Relaxed structures from a DFT study of interstitial F in amorphous InGaZnO4 of low density (5.53 g/cm³)

They can include metastable forms and reference structures, such as a clean host or a free molecule. Learned potentials proposed many of the starting structures, and made any amorphous part.

A periodic cell (FGa24In24O96Zn24, charge -1), relaxed in r2SCAN:
169
Lattice="13.2654 0 0 0 13.2654 0 0 0 13.2654" pbc="T T T"
In 7.63 1.79 0.08
O 11.368 3.033 0.199
O 2.839 5.631 0.248
Ga 2.834 1.703 0.306
Zn 13.124 2.239 0.738
Zn 10.432 9.528 0.655
O 5.566 4.146 0.859
O 6.753 8.713 0.862
O 3.679 8.527 1.018
O 8.767 10.749 1.018
O 6.313 0.447 1.082
Zn 9.977 5.961 1.243
O 4.186 11.96 1.226
O 1.927 0.38 1.305
O 7.983 5.73 1.277
In 10.058 12.433 1.29
In 5.085 9.979 1.411
Ga 2.338 11.816 1.36
Zn 3.775 4.615 1.606
O 3.211 2.783 1.732
Ga 7.582 7.433 1.839
O 9.439 7.819 1.777
O 12.149 12.529 1.752
O 8.171 2.784 1.864
Zn 10.226 3.053 1.855
Ga 7.085 4.275 1.876
O 11.281 9.79 2.353
Ga 5.439 13.003 2.526
O 10.238 1.26 2.575
O 10.717 4.768 2.572
O 0.146 2.166 2.66
Zn 3.327 7.685 2.671
O 1.436 10.992 2.707
Zn 8.075 10.723 2.846
O 4.047 5.915 2.981
Zn 12.726 10.89 2.987
O 6.175 11.205 2.972
In 2.287 1.527 3.093
Ga 10.224 8.616 3.258
O 9.2 12.256 3.324
In 12.086 0.701 3.362
O 6.634 7.351 3.427
O 3.926 9.922 3.474
O 3.948 0.29 3.577
O 6.663 4.509 3.701
In 8.475 0.968 3.785
O 6.466 0.546 4.012
Ga 5.515 5.997 4.033
O 11.269 7.379 4.14
O 8.766 9.379 4.059
Ga 2.045 9.908 4.142
Ga 10.994 5.538 4.178
O 2.231 8.019 4.18
Zn 0.031 3.163 4.542
Ga 5.242 10.608 4.539
O 12.2 12.276 4.525
O 0.086 9.746 4.597
O 1.821 2.487 4.79
O 8.977 2.716 4.933
Zn 7.427 8.316 4.917
Zn 10.24 11.809 4.944
Ga 8.007 4.283 4.961
O 9.309 5.637 4.99
Ga 4.959 0.437 5.147
O 11.92 1.891 5.149
O 12.403 4.808 5.133
O 4.844 6.259 5.712
In 12.15 8.47 5.702
O 5.95 9.374 5.663
O 2.104 11.051 5.665
O 4.926 11.959 5.801
O 9.411 0.184 5.852
O 1.917 5.07 5.921
In 2.863 6.973 5.853
O 10.891 10.326 5.947
Ga 10.337 1.851 5.978
In 0.01 11.341 6.055
O 4.529 1.856 6.194
In 2.95 3.309 6.327
Ga 0.208 5.442 6.517
O 0.388 7.256 6.528
O 7.187 4.505 6.559
O 7.703 7.419 6.634
Ga 9.262 6.492 6.683
O 10.642 7.683 7.095
In 3.587 10.808 7.12
O 2.971 8.665 7.183
Zn 5.798 5.637 7.342
O 1.487 2.44 7.543
Zn 8.522 0.402 7.604
O 7.149 1.818 7.629
In 6.409 8.818 7.642
O 12.945 9.842 7.6
O 9.816 5.079 7.704
In 10.053 9.598 7.671
O 9.985 2.091 7.781
Ga 5.434 2.42 7.759
O 4.488 4.044 7.807
Zn 1.074 8.575 7.789
O 13.001 12.468 7.888
In 8.387 3.526 8
O 8.09 10.013 7.965
F 2.909 6.167 8.087
O 12.998 4.86 8.23
O 2.759 12.345 8.253
In 1.204 0.565 8.364
O 4.879 9.955 8.614
O 5.549 7.128 8.679
Ga 0.689 3.439 8.916
Ga 12.629 11.007 9.036
O 4.802 1.512 9.206
In 3.515 7.91 9.206
O 7.95 12.856 9.247
In 11.083 5.514 9.254
O 10.832 10.613 9.318
O 13.026 1.938 9.54
Zn 11.048 2.136 9.46
O 7.221 4.24 9.459
Zn 3.678 4.772 9.506
O 1.494 8.547 9.633
Zn 7.952 10.872 9.615
Zn 6.281 0.474 9.739
O 2.166 3.523 9.999
Ga 3.212 12.419 10.038
O 2.11 0.602 10.332
O 11.751 7.245 10.269
O 10.887 3.827 10.431
O 9.235 6.218 10.474
O 5.007 12.367 10.534
O 10.227 0.862 10.634
Zn 3.689 2.126 10.624
Zn 6.239 7.427 10.576
O 7.022 9.27 10.646
O 2.697 6.27 10.704
In 0.543 7.06 10.795
In 5.08 10.233 10.781
O 2.985 10.75 10.791
O 0.004 11.029 10.755
Ga 7.998 4.936 10.925
O 4.456 8.259 11.117
Ga 8.736 13.211 11.13
Zn 10.532 10.54 11.198
Zn 0.655 1.513 11.255
O 4.314 3.95 11.321
O 8.7 11.366 11.336
O 0.157 5.135 11.488
Ga 1.436 10.064 11.474
O 7.044 0.648 11.623
Ga 10.349 7.209 11.565
O 6.579 5.958 11.685
In 2.108 4.516 11.934
Zn 11.707 4.477 12.145
O 7.524 3.584 12.222
O 9.789 8.857 12.154
O 4.014 1.157 12.341
Zn 10.857 1.537 12.318
Ga 5.785 4.394 12.314
O 1.272 8.408 12.275
O 12.702 0.818 12.56
In 3.172 7.459 12.591
In 7.767 9.857 12.621
O 1.428 2.638 12.743
O 5.823 10.806 12.737
In 5.364 12.862 12.661
O 10.898 6.091 12.883
O 11.125 11.172 12.896
In 12.917 12.105 13.021
O 9.315 0.514 13.104
O 1.477 11.216 13.078

A periodic cell (FGa24In24O96Zn24, charge -1), relaxed in HSE06:
169
Lattice="13.2654 0 0 0 13.2654 0 0 0 13.2654" pbc="T T T"
In 7.624 1.785 0.082
O 11.376 3.03 0.216
O 2.838 5.64 0.24
Ga 2.831 1.701 0.305
Zn 10.435 9.533 0.645
Zn 13.132 2.243 0.738
O 5.562 4.174 0.857
O 6.761 8.748 0.877
O 3.692 8.517 1.004
O 8.772 10.761 1.011
O 6.29 0.459 1.076
O 4.178 11.95 1.229
O 1.939 0.386 1.322
O 7.973 5.758 1.26
Zn 9.973 5.976 1.251
In 10.043 12.436 1.299
In 5.074 9.981 1.408
Ga 2.333 11.823 1.368
Zn 3.769 4.624 1.602
O 3.204 2.787 1.722
O 8.174 2.817 1.816
Ga 7.583 7.452 1.836
O 9.436 7.83 1.778
O 12.117 12.541 1.759
Zn 10.215 3.054 1.865
Ga 7.09 4.296 1.854
O 11.293 9.78 2.344
Ga 5.443 13.005 2.526
O 10.217 1.268 2.619
O 10.706 4.778 2.581
O 0.145 2.136 2.667
Zn 3.312 7.666 2.65
O 1.436 10.984 2.704
Zn 8.072 10.725 2.84
O 4.051 5.912 2.986
Zn 12.726 10.883 2.997
O 6.168 11.211 2.968
In 2.301 1.544 3.091
Ga 10.23 8.621 3.251
O 9.206 12.249 3.33
In 12.068 0.7 3.373
O 6.641 7.352 3.422
O 3.929 9.923 3.468
O 3.961 0.313 3.569
O 6.687 4.527 3.687
In 8.486 0.935 3.846
O 6.475 0.539 4.016
Ga 5.525 5.999 4.022
O 8.769 9.378 4.043
O 11.266 7.391 4.146
Ga 2.049 9.903 4.137
Ga 11.01 5.55 4.177
O 2.24 8.02 4.175
Zn 0.03 3.155 4.525
Ga 5.237 10.611 4.532
O 12.217 12.279 4.532
O 0.087 9.745 4.606
O 1.838 2.515 4.771
O 8.966 2.712 4.948
Zn 7.429 8.325 4.912
Ga 8.02 4.291 4.954
O 9.339 5.623 5.012
Zn 10.258 11.809 4.953
Ga 4.962 0.436 5.143
O 12.424 4.813 5.115
O 11.916 1.891 5.152
O 4.846 6.268 5.694
In 12.143 8.478 5.707
O 5.959 9.393 5.66
O 2.113 11.035 5.665
In 2.876 6.974 5.836
O 4.91 11.959 5.789
O 9.417 0.192 5.857
O 1.937 5.079 5.944
Ga 10.339 1.863 5.984
O 10.884 10.32 5.957
In 0.03 11.335 6.05
O 4.524 1.849 6.193
In 2.95 3.303 6.325
O 7.206 4.54 6.55
Ga 0.216 5.441 6.508
O 0.365 7.249 6.515
O 7.719 7.441 6.63
Ga 9.265 6.498 6.689
O 10.632 7.702 7.087
In 3.588 10.803 7.119
O 2.982 8.65 7.175
Zn 5.779 5.636 7.328
O 1.511 2.411 7.539
Zn 8.511 0.431 7.614
O 7.148 1.842 7.591
In 6.403 8.824 7.629
O 12.97 9.844 7.581
O 9.808 5.101 7.735
In 10.037 9.599 7.667
O 9.978 2.109 7.78
Ga 5.429 2.409 7.757
O 4.487 4.029 7.799
Zn 1.077 8.551 7.772
O 13.025 12.454 7.877
In 8.382 3.543 7.979
O 8.084 9.995 7.985
F 2.936 6.157 8.102
O 12.997 4.831 8.207
O 2.765 12.332 8.253
In 1.214 0.548 8.361
O 4.878 9.961 8.608
O 5.553 7.146 8.668
Ga 0.689 3.413 8.89
Ga 12.636 10.99 9.018
O 4.814 1.512 9.211
In 3.512 7.905 9.201
In 11.09 5.49 9.27
O 10.844 10.591 9.303
O 7.944 12.863 9.251
O 13.035 1.912 9.515
Zn 11.053 2.127 9.462
O 7.238 4.202 9.462
Zn 3.658 4.759 9.51
O 1.496 8.498 9.61
Zn 7.933 10.879 9.619
Zn 6.273 0.463 9.766
O 2.141 3.524 10.001
Ga 3.21 12.407 10.035
O 2.112 0.591 10.318
O 11.751 7.213 10.277
O 10.962 3.816 10.442
O 9.243 6.175 10.508
O 4.998 12.354 10.543
O 10.207 0.88 10.649
Zn 3.683 2.115 10.625
Zn 6.226 7.437 10.572
O 2.699 6.266 10.719
O 7.004 9.287 10.671
O 0.004 11.012 10.735
In 0.545 7.066 10.805
In 5.064 10.228 10.787
O 2.975 10.752 10.806
Ga 7.974 4.922 10.928
O 4.439 8.262 11.105
Ga 8.734 13.209 11.134
Zn 0.659 1.51 11.244
Zn 10.535 10.527 11.19
O 4.293 3.934 11.328
O 8.709 11.367 11.332
O 0.175 5.176 11.548
Ga 1.425 10.091 11.501
O 7.046 0.629 11.642
Ga 10.348 7.197 11.57
O 6.55 5.943 11.657
In 2.106 4.521 11.937
O 9.786 8.851 12.145
O 7.49 3.569 12.218
Zn 11.723 4.493 12.174
O 3.999 1.132 12.344
Zn 10.858 1.533 12.335
Ga 5.765 4.389 12.311
O 1.28 8.423 12.263
O 12.708 0.814 12.555
In 3.162 7.46 12.582
In 7.761 9.879 12.624
O 1.434 2.635 12.736
O 5.812 10.812 12.737
In 5.357 12.857 12.668
O 10.905 6.105 12.899
O 11.129 11.173 12.889
In 12.894 12.119 13.049
O 9.313 0.518 13.125
O 1.447 11.237 13.092
